Relaxed structures: I4/mmm OsAl2(001) on F-43m InSb(110)

6 cells of OsAl2(001) on 2 of InSb(110), with [010] along [001]; the film is strained by +3.6% and −2.3% in the plane and −0.1% along its normal. The learned potential PET-MAD placed the film on the substrate, for up to three pairs of terminations. DFT then relaxed up to 6 Å on each side of the interface, with the rest of the substrate held and the rest of the film rigid, and the same atoms of each slab alone.

The interface (72 Al, 20 In, 36 Os and 20 Sb atoms), relaxed in r2SCAN+rVV10:
148
Lattice="0 6.5275 0 -9.2313 0 0 0 0 60.48" pbc="T T F"
Sb -4.616 5.098 6.808
Sb 0 5.098 6.808
In -6.927 3.734 7.626
In -2.311 3.734 7.626
In -9.225 6.472 9.309
In -4.609 6.472 9.309
Sb -6.917 1.583 9.404
Sb -2.302 1.583 9.404
In -6.923 3.264 11.678
In -2.308 3.264 11.678
Sb -4.616 4.896 11.678
Sb 0 4.896 11.678
In -4.616 0 13.986
In 0 0 13.986
Sb -6.923 1.632 13.986
Sb -2.308 1.632 13.986
In -6.923 3.264 16.294
In -2.308 3.264 16.294
Sb -4.616 4.896 16.294
Sb 0 4.896 16.294
In -4.616 0 18.601
In 0 0 18.601
Sb -6.923 1.632 18.601
Sb -2.308 1.632 18.601
In -6.923 3.264 20.909
In -2.308 3.264 20.909
Sb -4.616 4.896 20.909
Sb 0 4.896 20.909
In -4.616 0 23.217
In 0 0 23.217
Sb -6.923 1.632 23.217
Sb -2.308 1.632 23.217
In -2.314 3.294 25.504
Sb -9.222 4.87 25.489
Sb -4.637 4.869 25.488
In -6.93 3.187 25.581
Sb -6.935 1.403 27.8
In -4.465 6.325 27.894
In -0.174 6.325 27.895
Sb -2.32 1.942 28.023
Al -6.94 2.295 30.333
Al -3.8 2.308 30.411
Al -0.849 2.308 30.411
Al -3.874 5.502 30.375
Al -0.774 5.502 30.376
Al -6.941 5.546 30.502
Os -8.485 0.66 31.842
Os -5.396 0.66 31.842
Os -8.479 3.887 31.809
Os -5.402 3.888 31.809
Os -2.325 0.63 31.869
Os -2.325 3.951 31.854
Al -6.94 2.278 33.075
Al -3.845 2.288 33.098
Al -0.805 2.288 33.098
Al -6.941 5.534 33.111
Al -3.894 5.538 33.091
Al -0.755 5.538 33.091
Al -2.325 0.636 34.55
Al -8.48 0.656 34.552
Al -5.402 0.656 34.551
Al -8.478 3.9 34.556
Al -5.403 3.9 34.556
Al -2.325 3.924 34.554
Os -6.941 2.279 35.893
Os -3.864 2.279 35.893
Os -0.786 2.279 35.893
Os -6.941 5.542 35.893
Os -3.864 5.542 35.893
Os -0.786 5.542 35.893
Al -8.479 0.646 37.233
Al -5.402 0.646 37.233
Al -2.325 0.646 37.233
Al -8.479 3.91 37.233
Al -5.402 3.91 37.233
Al -2.325 3.91 37.233
Al -6.941 2.278 38.691
Al -3.864 2.278 38.691
Al -0.786 2.278 38.691
Al -6.941 5.542 38.691
Al -3.864 5.542 38.691
Al -0.786 5.542 38.691
Os -8.479 0.647 40.031
Os -5.402 0.647 40.031
Os -2.325 0.647 40.031
Os -8.479 3.91 40.031
Os -5.402 3.91 40.031
Os -2.325 3.91 40.031
Al -6.941 2.278 41.372
Al -3.864 2.278 41.372
Al -0.787 2.278 41.372
Al -6.941 5.542 41.372
Al -3.864 5.542 41.372
Al -0.787 5.542 41.372
Al -8.479 0.646 42.829
Al -5.402 0.646 42.829
Al -2.325 0.646 42.829
Al -8.479 3.91 42.829
Al -5.402 3.91 42.829
Al -2.325 3.91 42.829
Os -6.941 2.279 44.17
Os -3.864 2.279 44.17
Os -0.786 2.279 44.17
Os -6.941 5.542 44.17
Os -3.864 5.542 44.17
Os -0.786 5.542 44.17
Al -8.479 0.646 45.51
Al -5.402 0.646 45.51
Al -2.325 0.646 45.51
Al -8.479 3.91 45.51
Al -5.402 3.91 45.51
Al -2.325 3.91 45.51
Al -6.941 2.278 46.968
Al -3.864 2.278 46.968
Al -0.786 2.278 46.968
Al -6.941 5.542 46.968
Al -3.864 5.542 46.968
Al -0.786 5.542 46.968
Os -8.479 0.647 48.308
Os -5.402 0.647 48.308
Os -2.325 0.647 48.308
Os -8.479 3.91 48.308
Os -5.402 3.91 48.308
Os -2.325 3.91 48.308
Al -6.939 2.279 49.612
Al -3.862 2.279 49.612
Al -0.785 2.279 49.612
Al -6.939 5.543 49.612
Al -3.862 5.543 49.612
Al -0.785 5.543 49.612
Al -8.475 0.647 51.069
Al -5.398 0.647 51.069
Al -2.321 0.647 51.069
Al -8.475 3.91 51.069
Al -5.398 3.91 51.069
Al -2.321 3.91 51.069
Os -6.935 2.278 52.391
Os -3.858 2.278 52.391
Os -0.781 2.278 52.391
Os -6.935 5.542 52.391
Os -3.858 5.542 52.391
Os -0.781 5.542 52.391
Al -8.474 0.647 53.702
Al -5.396 0.647 53.702
Al -2.319 0.647 53.702
Al -8.474 3.911 53.702
Al -5.396 3.911 53.702
Al -2.319 3.911 53.702

The strained slab of I4/mmm OsAl2(001) alone (72 Al and 36 Os atoms), relaxed in r2SCAN+rVV10:
108
Lattice="0 6.5275 0 -9.2313 0 0 0 0 38.4" pbc="T T F"
Al -6.946 2.268 7.574
Al -3.869 2.268 7.574
Al -0.792 2.268 7.574
Al -6.946 5.531 7.574
Al -3.869 5.532 7.574
Al -0.792 5.532 7.574
Os -8.485 0.636 8.912
Os -5.408 0.636 8.912
Os -2.331 0.636 8.912
Os -8.485 3.9 8.912
Os -5.408 3.9 8.912
Os -2.331 3.9 8.912
Al -6.946 2.268 10.214
Al -3.869 2.268 10.214
Al -0.792 2.268 10.214
Al -6.946 5.532 10.214
Al -3.869 5.532 10.214
Al -0.792 5.532 10.214
Al -8.485 0.636 11.662
Al -5.407 0.636 11.662
Al -2.33 0.636 11.662
Al -8.485 3.9 11.662
Al -5.407 3.9 11.662
Al -2.33 3.9 11.662
Os -6.946 2.268 12.991
Os -3.869 2.268 12.991
Os -0.792 2.268 12.991
Os -6.946 5.532 12.991
Os -3.869 5.532 12.991
Os -0.792 5.532 12.991
Al -8.485 0.636 14.332
Al -5.408 0.636 14.332
Al -2.33 0.636 14.332
Al -8.485 3.899 14.332
Al -5.408 3.899 14.332
Al -2.33 3.899 14.332
Al -6.946 2.267 15.789
Al -3.869 2.267 15.789
Al -0.792 2.267 15.789
Al -6.946 5.531 15.789
Al -3.869 5.531 15.789
Al -0.792 5.531 15.789
Os -8.484 0.636 17.13
Os -5.407 0.636 17.13
Os -2.33 0.636 17.13
Os -8.484 3.9 17.13
Os -5.407 3.9 17.13
Os -2.33 3.9 17.13
Al -6.946 2.267 18.47
Al -3.869 2.267 18.47
Al -0.792 2.267 18.47
Al -6.946 5.531 18.47
Al -3.869 5.531 18.47
Al -0.792 5.531 18.47
Al -8.485 0.636 19.928
Al -5.407 0.636 19.928
Al -2.33 0.636 19.928
Al -8.485 3.899 19.928
Al -5.407 3.899 19.928
Al -2.33 3.899 19.928
Os -6.946 2.268 21.268
Os -3.869 2.268 21.268
Os -0.792 2.268 21.268
Os -6.946 5.532 21.268
Os -3.869 5.532 21.268
Os -0.792 5.532 21.268
Al -8.485 0.636 22.609
Al -5.408 0.636 22.609
Al -2.33 0.636 22.609
Al -8.485 3.899 22.609
Al -5.408 3.899 22.609
Al -2.33 3.899 22.609
Al -6.946 2.267 24.066
Al -3.869 2.267 24.066
Al -0.792 2.267 24.066
Al -6.946 5.531 24.066
Al -3.869 5.531 24.066
Al -0.792 5.531 24.066
Os -8.484 0.636 25.407
Os -5.407 0.636 25.407
Os -2.33 0.636 25.407
Os -8.484 3.9 25.407
Os -5.407 3.9 25.407
Os -2.33 3.9 25.407
Al -6.944 2.268 26.71
Al -3.867 2.268 26.71
Al -0.79 2.268 26.71
Al -6.944 5.532 26.71
Al -3.867 5.532 26.71
Al -0.79 5.532 26.71
Al -8.481 0.636 28.168
Al -5.404 0.636 28.168
Al -2.326 0.636 28.168
Al -8.481 3.9 28.168
Al -5.404 3.9 28.168
Al -2.326 3.9 28.168
Os -6.941 2.267 29.489
Os -3.863 2.267 29.489
Os -0.786 2.267 29.489
Os -6.941 5.531 29.489
Os -3.863 5.531 29.489
Os -0.786 5.531 29.489
Al -8.479 0.636 30.801
Al -5.402 0.636 30.801
Al -2.325 0.636 30.801
Al -8.479 3.9 30.801
Al -5.402 3.9 30.801
Al -2.325 3.9 30.801
